Relaxed structures: amorphous Al69La20Mg11 oxynitride with 43% N

A learned potential made each cell by melting and quenching, and DFT then relaxed it at 0 K.

A cell of the glass, with its volume free (Al33La9Mg5N24O32), relaxed in r2SCAN+rVV10:
103
Lattice="10.9263 0 0 0 10.9263 0 0 0 10.9263" pbc="T T T"
N 6.902 1.854 0.049
La 5.287 6.266 0.076
O 9.485 1.525 0.176
Al 5.158 1.375 0.342
La 9.698 10.08 0.731
N 7.582 9.384 0.756
N 10.604 7.942 0.942
N 4.018 2.667 0.951
Mg 1.724 8.023 1.149
O 0.571 3.772 1.151
Al 4.645 9.371 1.184
Al 2.115 4.781 1.281
Al 8.592 5.363 1.271
La 2.336 0.692 1.398
Al 8.147 1.992 1.397
O 7.391 6.559 1.55
O 4.923 0.145 1.611
O 2.939 9.383 1.629
O 2.145 6.393 2.05
Al 7.215 8.233 2.065
N 8.387 3.657 2.153
O 5.373 5.032 2.268
O 5.431 8.255 2.361
Al 4.381 3.537 2.464
Al 10.321 3.99 2.493
Al 9.98 7.624 2.646
O 0.395 10.795 2.603
O 8.452 0.799 2.667
N 9.945 5.783 2.662
O 2.75 4.117 2.939
Al 6.827 4.197 3.123
N 8.486 8.566 3.427
Mg 10.247 1.314 3.514
O 2.737 1.438 3.59
Mg 1.074 6.231 3.693
N 5.535 2.926 3.784
N 0.121 3.094 3.898
La 4.507 6.746 3.919
O 0.305 8.142 3.881
Al 1.988 2.938 4.044
Al 8.306 10.539 3.977
La 4.91 0.647 4.069
Al 0.391 9.923 4.172
Mg 9.015 5.58 4.482
N 7.16 5.011 4.722
N 9.86 10.825 4.903
O 2.506 6.461 5.01
N 6.909 10.224 5.134
Al 7.861 8.518 5.193
O 4.056 9.362 5.235
Al 5.864 3.795 5.403
O 10.742 5.614 5.371
O 6.297 7.654 5.447
Al 0.159 3.891 5.607
O 1.413 10.041 5.614
N 2.006 3.566 5.812
Al 5.619 9.198 5.966
Al 2.817 5.212 6.238
N 4.752 5.076 6.306
Mg 6.718 6.063 6.415
Al 2.999 10.283 6.359
N 3.871 1.029 6.479
O 6.758 2.752 6.503
La 0.569 7.652 6.466
O 8.811 8.101 6.593
O 9.917 3.168 6.676
La 10.445 0.572 7.01
Al 2.785 2.435 7.074
Al 8.241 3.432 7.222
O 7.982 5.173 7.623
O 1.875 5.985 7.55
O 5.522 9.321 7.679
La 5.832 0.945 7.862
O 1.571 1.541 8.076
N 10.792 9.433 8.11
N 2.849 9.636 8.136
Al 4.66 4.965 8.16
Al 9.066 8.85 8.239
O 3.394 3.653 8.265
N 8.331 2.441 8.742
O 4.072 6.68 8.724
Al 4.299 8.555 8.743
Al 2.72 0.457 9.008
Al 8.215 6.095 9.129
O 9.527 7.306 9.098
Al 1.332 9.319 9.134
N 8.039 10.234 9.054
Al 2.22 6.025 9.319
O 6.971 7.307 9.35
N 5.637 4.253 9.541
N 4.191 1.299 9.65
Al 8.184 1.01 9.838
La 10.589 3.403 9.804
O 0.464 5.492 9.788
O 1.573 7.723 9.933
Al 7.241 3.485 9.95
Al 3.941 3.366 10.106
Al 6.847 9.007 10.061
O 1.497 10.723 10.224
Al 10.782 7.048 10.308
N 8.549 4.819 10.432
N 4.988 8.811 10.418
N 3.028 4.978 10.634

A cell of the glass, with its volume free (Al32La10Mg5N24O32), relaxed in r2SCAN+rVV10:
103
Lattice="10.9904 0 0 0 10.9904 0 0 0 10.9904" pbc="T T T"
N 8.42 7.217 0.022
N 5.111 3.619 0.196
O 5.634 8.839 0.18
La 9.248 2.433 0.405
Al 10.093 7.746 0.431
O 4.012 1.052 0.525
Al 1.929 6.617 0.479
O 10.154 9.549 0.531
Al 2.232 1.176 0.64
O 7.984 4.447 0.594
N 1.938 10.317 0.84
N 2.04 4.726 0.902
O 5.908 6.359 1.096
Al 6.322 4.67 1.244
Al 5.22 2.038 1.313
O 6.902 1.426 1.428
Mg 7.012 7.971 1.507
O 10.713 3.569 1.924
O 10.296 7.145 2.041
O 2.013 7.527 1.998
La 3.91 8.843 2.026
O 9.53 0.877 2.223
Al 9.781 10.073 2.21
Al 1.463 3.766 2.331
N 1.789 1.784 2.456
N 7.984 9.751 2.537
Al 1.597 10.8 2.598
Al 7.765 0.635 2.752
La 9.027 5.287 2.943
N 6.658 4.452 3.044
Al 0.6 7.847 2.993
O 4.794 2.225 3.085
O 5.895 8.102 3.233
N 0.255 9.703 3.298
Mg 10.629 2.116 3.4
O 3.201 10.75 3.46
Al 3.228 1.602 3.719
O 1.979 4.575 3.77
Al 6.269 2.952 4.028
Al 7.349 8.757 4.007
N 7.485 1.529 4.331
O 9.83 3.722 4.313
La 5.028 6.006 4.315
O 8.437 7.398 4.287
O 3.333 7.739 4.337
O 0.277 7.004 4.483
Al 0.018 10.236 5.112
N 10.603 1.08 5.183
Mg 1.966 6.693 5.321
N 2.669 2.253 5.373
Al 2.218 4.02 5.399
Al 9.81 7.44 5.409
O 6.991 9.636 5.468
O 5.738 3.615 5.612
La 3.789 9.621 5.625
Al 6.725 0.406 5.655
Al 8.948 1.767 5.73
O 5.026 0.591 5.879
Al 10.172 4.306 5.892
O 3.311 5.315 5.973
Al 1.278 1.238 6.114
N 1.633 10.395 6.086
O 9.513 5.912 6.274
O 5.862 6.904 6.297
N 10.218 8.993 6.291
O 0.825 4.536 6.387
Mg 4.441 2.323 6.503
O 9.045 3.276 6.734
N 7.961 0.768 6.917
Mg 8.514 9.822 6.978
La 7.243 4.872 7.125
O 1.67 7.603 7.218
Al 0.85 9.276 7.357
Al 6.092 8.088 7.637
O 1.04 1.869 7.757
O 4.534 8.913 7.824
La 3.667 6.4 8.07
La 0.179 6.016 8.338
N 7.586 8.851 8.431
Al 7.831 1.592 8.506
N 4.038 2.193 8.518
Al 2.305 2.695 8.746
O 7.015 3.231 8.734
O 8.741 5.881 8.793
N 6.013 6.658 8.984
N 0.814 10.185 8.96
Al 0.184 0.938 9.093
N 2.218 4.502 9.199
Al 7.745 7.285 9.293
La 4.299 10.827 9.329
N 9.359 1.133 9.507
Al 5.539 2.598 9.54
N 6.355 0.86 9.585
N 1.242 2.065 10.342
O 10.392 4.55 10.287
N 0.633 7.495 10.438
La 7.79 10.244 10.408
Al 8.878 5.443 10.497
Al 1.026 3.92 10.593
N 3.566 6.608 10.588
Al 5.285 7.131 10.616
Al 0.861 9.43 10.597
Al 3.532 4.703 10.781

A cell of the glass, with its volume free (Al33La9Mg5N24O32), relaxed in r2SCAN+rVV10:
103
Lattice="10.9037 0 0 0 10.9037 0 0 0 10.9037" pbc="T T T"
O 10.864 6.565 0.006
O 4.157 0.403 0.121
O 8.373 8.208 0.089
Al 0.115 0.093 0.25
N 2.449 8.44 0.222
O 9.844 1.446 0.295
O 5.884 9.357 0.451
Al 5.803 0.184 0.716
O 1.566 0.944 0.686
Al 4.531 4.22 0.713
O 0.479 4.017 0.842
O 6.33 4.27 0.754
Al 8.27 1.277 1.138
La 6.147 7.189 1.075
N 10.768 9.411 1.164
Mg 2.862 10.391 1.298
N 3.758 5.791 1.373
Al 8.056 4.203 1.498
Al 8.979 9.016 1.53
Mg 10.736 5.689 1.732
Al 2.863 7.391 1.714
N 8.475 5.902 1.912
O 8.068 10.515 1.898
N 4.054 3.19 2.183
N 8.325 2.618 2.374
La 1.584 2.874 2.375
O 4.199 8.311 2.424
O 5.726 0.463 2.58
N 1.294 7.041 2.685
Al 0.251 8.555 2.808
O 2.837 0.658 3.062
Al 4.431 1.617 3.064
Al 3.843 4.919 3.073
N 9.307 8.298 3.287
Al 7.07 10.457 3.49
O 0.084 1.532 3.607
Al 8.929 6.441 3.612
Al 9.201 1.846 3.772
Al 4.805 7.799 3.946
O 5.056 5.968 3.982
Al 1.366 0.407 4.132
N 10.327 5.278 4.148
Al 1.149 5.89 4.154
N 2.482 4.61 4.275
N 0.672 9.629 4.255
N 6.305 8.965 4.472
N 8.521 0.21 4.551
O 4.846 2.237 4.654
Al 9.621 9.546 4.763
O 7.755 6.308 5.004
La 6.637 4.103 5.108
N 8.664 2.88 5.254
N 3.676 8.274 5.317
Al 1.857 8.606 5.283
Al 10.071 4.002 5.458
O 2.098 1.01 5.612
O 1.234 6.991 5.583
Al 7.493 7.971 5.612
Mg 2.513 2.977 5.684
Al 5.14 9.181 5.981
Al 8.25 1.264 6.113
O 0.64 3.245 6.101
Al 4.88 1.555 6.268
N 9.043 8.677 6.315
La 3.387 6.081 6.461
O 4.423 10.716 6.466
O 6.564 1.487 6.567
O 1.525 9.489 6.789
Al 2.695 10.848 6.818
O 6.214 8.024 6.997
O 9.772 4.619 7.208
La 10.411 6.906 7.204
N 3.872 2.694 7.277
O 5.566 5.274 7.343
Al 0.454 3.862 7.72
N 8.721 0.924 7.858
O 1.485 5.255 7.897
Al 6.352 6.639 8.212
Al 4.979 3.77 8.325
O 3.433 7.343 8.307
Al 6.976 1.301 8.479
Mg 8.32 4.387 8.488
Al 1.152 9.635 8.516
N 6.676 3.156 8.627
O 8.106 6.419 8.562
O 6.341 10.521 8.595
O 2.622 10.719 8.577
Al 10.22 1.218 8.737
La 8.318 9.438 8.752
O 0.574 8.056 8.986
N 0.281 2.713 9.099
N 10.781 10.555 9.379
La 4.46 9.187 9.49
La 2.796 1.931 9.742
O 5.722 7.087 9.765
N 3.988 3.996 9.885
La 2.453 6.009 9.906
Al 6.988 3.139 10.4
N 8.687 4.049 10.548
Mg 8.921 6.312 10.63
Al 10.29 3.173 10.666
N 6.977 1.336 10.757
Al 0.611 8.203 10.822

A cell of the glass, with its volume free (Al30La9Mg6N23O30), relaxed in r2SCAN+rVV10:
98
Lattice="10.7441 0 0 0 10.7441 0 0 0 10.7441" pbc="T T T"
O 5.274 4.184 0.058
La 5.196 9.059 0.084
Al 3.009 0.985 0.249
N 9.925 3.685 0.17
O 7.105 10.393 0.162
N 1.357 7.477 0.344
La 6.165 2.028 0.804
Al 3.716 4.032 0.754
Al 7.317 6.784 0.885
N 8.943 7.757 0.916
O 3.053 10.117 1.114
O 3.532 2.365 1.433
O 3.278 5.638 1.423
La 9.11 10.043 1.515
Al 8.941 4.167 1.622
Al 1.839 8.891 1.618
N 5.883 7.61 1.924
La 1.135 2.895 2.142
N 7.97 5.621 2.177
Mg 1.667 6.331 2.337
Al 4.647 6.31 2.563
N 0.591 9.678 2.629
N 7.685 2.932 2.707
O 5.214 4.548 2.745
Al 9.075 7.07 2.651
O 2.846 7.909 2.744
O 10.146 4.053 2.999
O 6.162 10.383 3.075
O 9.929 1.288 3.276
Al 6.902 4.581 3.331
O 10.678 6.68 3.27
Al 6.666 8.659 3.314
La 3.824 0.07 3.465
N 8.522 8.572 3.6
Al 0.582 0.332 3.717
Al 9.195 2.811 3.727
O 1.809 4.739 3.749
O 1.86 1.572 3.87
Mg 0.123 8.472 4.331
N 4.375 6.408 4.393
Al 3.11 7.725 4.554
Al 0.612 5.745 4.68
O 4.866 1.703 4.812
La 7.252 1.04 4.871
La 3.89 4.177 4.862
N 6.974 5.081 5.15
O 1.561 7.186 5.137
O 6.263 8.351 5.073
N 3.5 9.392 5.234
O 0.577 10.515 5.344
O 9.07 2.913 5.458
Al 5.848 6.553 5.595
Mg 8.131 8.61 5.706
Al 8.546 4.561 6.127
N 10.282 5.449 6.139
O 10.208 8.468 6.318
Al 4.979 8.953 6.283
La 0.898 2.356 6.427
N 8.401 10.558 6.429
Al 4.803 1.314 6.538
Mg 2.204 10.168 6.647
Al 10.136 10.205 6.64
O 2.364 4.147 6.768
O 6.328 2.173 6.97
N 4.899 7.263 7.038
Al 9.807 6.974 7.061
O 8.032 7.111 7.068
N 5.366 10.434 7.266
N 3.168 1.449 7.369
O 0.576 0.274 7.696
Mg 0.982 5.192 7.727
N 8.186 4.394 7.986
Al 6.608 3.468 8.101
O 5.11 4.377 8.229
Al 3.569 7.456 8.169
Mg 3.378 3.369 8.337
O 0.143 3.46 8.386
Al 3.955 0.102 8.493
La 7.384 0.307 8.548
Al 8.018 6.165 8.606
O 1.867 6.816 8.558
N 2.997 9.231 8.57
O 9.809 6.707 8.883
O 9.429 1.375 9.232
Al 9.065 3.17 9.27
Al 0.172 0.44 9.443
Al 1.535 8.556 9.426
O 7.228 2.596 9.564
Al 5.382 5.502 9.611
O 4.059 6.71 9.788
N 10.681 9.402 9.83
N 6.84 6.523 9.902
Al 0.797 3.229 10.013
N 4.578 0.746 10.079
N 2.354 4.25 10.152
Al 2.448 6.119 10.361
Al 10.184 7.695 10.391
N 1.303 1.486 10.514

A cell of the glass, with its volume free (Al33La9Mg5N24O32), relaxed in r2SCAN+rVV10:
103
Lattice="10.7805 0 0 0 10.7805 0 0 0 10.7805" pbc="T T T"
N 6.816 10.527 0.027
Al 6.231 7.283 0.087
Al 3.182 4.868 0.179
Al 1.213 2.642 0.316
N 8.193 7.699 0.3
N 6.797 5.396 0.354
N 5.558 2.553 0.517
Al 8.647 5.817 0.477
O 1.408 4.442 0.627
O 9.438 10.454 0.725
La 3.707 9.919 0.816
O 2.767 1.685 0.926
Al 7.97 9.43 0.871
La 0.278 8.607 0.996
Al 6.453 1.145 1.174
N 5.088 8.036 1.36
O 4.288 4.989 1.597
N 0.298 1.99 1.75
O 1.335 6.768 1.84
Al 9.646 0.975 1.965
O 7.949 1.485 2.136
Al 6.111 5.122 2.075
Al 0.593 5.203 2.095
N 9.517 5.406 2.064
O 5.185 0.615 2.318
Al 1.688 0.951 2.413
N 1.813 9.858 2.454
O 7.737 9.104 2.727
La 3.315 6.937 2.789
Mg 8.646 7.174 2.82
Al 6.072 8.345 2.829
La 4.047 2.937 3.007
O 6.593 6.651 3.065
N 6.934 3.948 3.29
O 9.943 10.752 3.434
O 1.532 4.597 3.463
Al 8.758 4.553 3.515
O 10.352 8.126 3.566
Al 7.657 2.23 3.807
Al 0.576 9.637 3.82
O 5.095 9.297 3.934
Al 5.501 0.263 4.01
N 2.154 1.579 4.078
Al 8.471 10.08 4.147
Mg 0.603 2.945 4.186
O 4.386 5.184 4.234
N 9.293 3.008 4.382
O 8.762 6.125 4.615
N 7.201 0.512 4.677
O 4.923 1.794 4.722
Al 9.805 7.5 5.168
O 2.823 7.585 5.174
La 6.443 5.573 5.283
Al 2.295 0.563 5.593
La 2.654 5.163 5.645
Mg 4.363 8.702 5.646
N 1.021 9.889 5.593
N 8.979 9.13 5.707
O 0.868 3.721 6.079
Al 9.123 2.846 6.208
N 6.073 7.848 6.21
O 3.916 10.557 6.234
Al 1.613 8.227 6.303
Mg 7.104 9.589 6.329
N 0.247 6.891 6.401
O 7.274 3.243 6.455
Al 10.205 10.36 6.5
O 9.549 1.215 6.827
La 5.478 1.787 6.905
Al 0.087 5.09 6.931
O 3.73 3.536 6.953
O 2.074 1.066 7.34
N 9.393 4.239 7.469
O 4.329 6.11 7.819
Al 5.901 7.1 7.815
O 7.25 5.951 7.933
N 2.571 8.726 7.912
Al 3.175 10.569 7.947
Mg 1.78 2.937 7.984
Al 7.58 4.166 8.003
O 6.936 10.616 7.977
O 10.376 9.797 8.196
O 1.181 4.975 8.332
Al 4.2 4.391 8.41
La 9.179 7.499 8.429
O 5.859 3.854 8.674
Al 3.612 7.449 8.931
Al 1.069 9.088 8.967
Al 9.842 3.806 9.225
N 4.335 0.418 9.254
La 8.874 0.813 9.258
N 5.442 8.147 9.291
Al 5.873 10.075 9.304
O 0.302 2.557 9.548
N 8.163 3.09 9.55
N 0.257 7.617 9.612
N 3.245 3.494 9.698
Al 1.062 5.991 9.794
O 9.899 5.373 10.05
N 2.845 6.467 10.206
Al 4.093 2.012 10.343
O 1.694 9.936 10.337
Al 6.597 3.68 10.358

A cell of the glass, with its volume free (Al32La10Mg5N24O32), relaxed in r2SCAN+rVV10:
103
Lattice="10.9959 0 0 0 10.9959 0 0 0 10.9959" pbc="T T T"
Mg 0.446 7.936 0.075
O 8.35 4.657 0.357
N 7.092 7.582 0.442
La 3.566 10.808 0.498
Al 5.508 6.515 0.555
N 1.893 6.603 0.588
N 10.602 9.732 0.69
Al 6.389 1.133 0.786
O 9.92 6.9 0.801
O 1.545 0.921 0.945
O 4.781 1.817 0.855
Al 4.167 3.469 0.915
N 6.173 10.246 0.926
N 5.657 4.695 1.068
Mg 9.424 1.415 1.536
O 10.822 2.81 1.694
La 0.272 5.263 1.75
O 7.572 1.914 1.844
N 4.571 7.483 1.829
Al 2.716 7.643 1.832
Al 0.854 10.48 1.754
Al 5.898 8.748 2.127
La 8.92 8.767 2.098
N 2.28 9.369 2.093
N 3.232 3.444 2.541
La 7.578 4.342 2.964
O 3.864 0.422 3.084
O 8.953 0.24 3.156
O 2.002 6.585 3.177
La 4.084 5.497 3.407
N 0.83 0.177 3.529
Al 4.235 2.112 3.522
O 9.431 5.834 3.453
La 1.201 2.451 3.606
N 6.946 8.73 3.636
Al 2.557 10.402 3.614
Al 7.55 1.461 3.66
O 5.953 2.395 3.709
O 10.141 8.853 4.032
O 8.585 2.763 4.274
Al 10.236 10.653 4.268
O 6.24 5.575 4.563
La 1.047 7.718 4.954
Al 6.746 9.737 5.11
O 7.07 0.527 5.168
N 3.457 2.124 5.24
La 8.495 7.025 5.184
O 2.592 9.589 5.156
O 4.12 7.077 5.443
O 0.096 2.989 5.836
Mg 5.071 0.852 5.948
O 1.781 5.554 5.873
N 10.096 0.06 6.034
Mg 9.095 3.301 6.03
Al 5.46 6.071 6.054
Al 3.799 8.726 6.094
N 5.293 9.72 6.291
Al 8.342 0.414 6.507
O 8.205 4.945 6.606
N 10.322 7.66 6.631
Al 3.863 3.197 6.664
Al 0.951 4.26 6.671
N 7.991 9.531 6.731
La 1.094 0.929 7.141
N 4.412 4.978 7.115
Al 2.9 6.187 7.133
Al 9.901 9.418 7.06
O 6.513 7.028 7.176
O 5.129 2.179 7.471
O 2.22 3.241 7.457
N 2.787 8.038 7.492
Al 6.465 8.886 7.496
N 8.179 1.804 7.75
O 10.79 4.903 7.792
Al 7.5 5.697 8.023
Al 10.371 6.645 8.159
Al 6.553 2.577 8.407
N 0.075 10.062 8.443
Al 1.463 8.78 8.639
O 2.254 5.478 8.66
N 6.544 4.403 9.009
Al 4.747 4.859 8.98
N 8.82 6.283 9.105
Mg 4.067 8.28 9.145
O 5.864 9.047 9.127
O 0.466 7.473 9.234
Al 2.073 3.508 9.254
O 1.522 1.788 9.381
La 9.574 3.811 9.382
Al 8.32 1.04 9.523
O 8.33 10.242 9.847
O 4.508 6.483 9.945
O 2.625 9.335 9.898
Al 10.243 10.485 10.074
N 6.934 2.04 10.207
N 3.569 4.002 10.224
Al 2.762 5.774 10.308
N 9.915 1.35 10.408
O 0.685 3.874 10.447
Al 6.918 9.271 10.522
Al 6.799 3.872 10.823
Al 8.488 6.448 10.875
Al 0.589 2.068 10.977
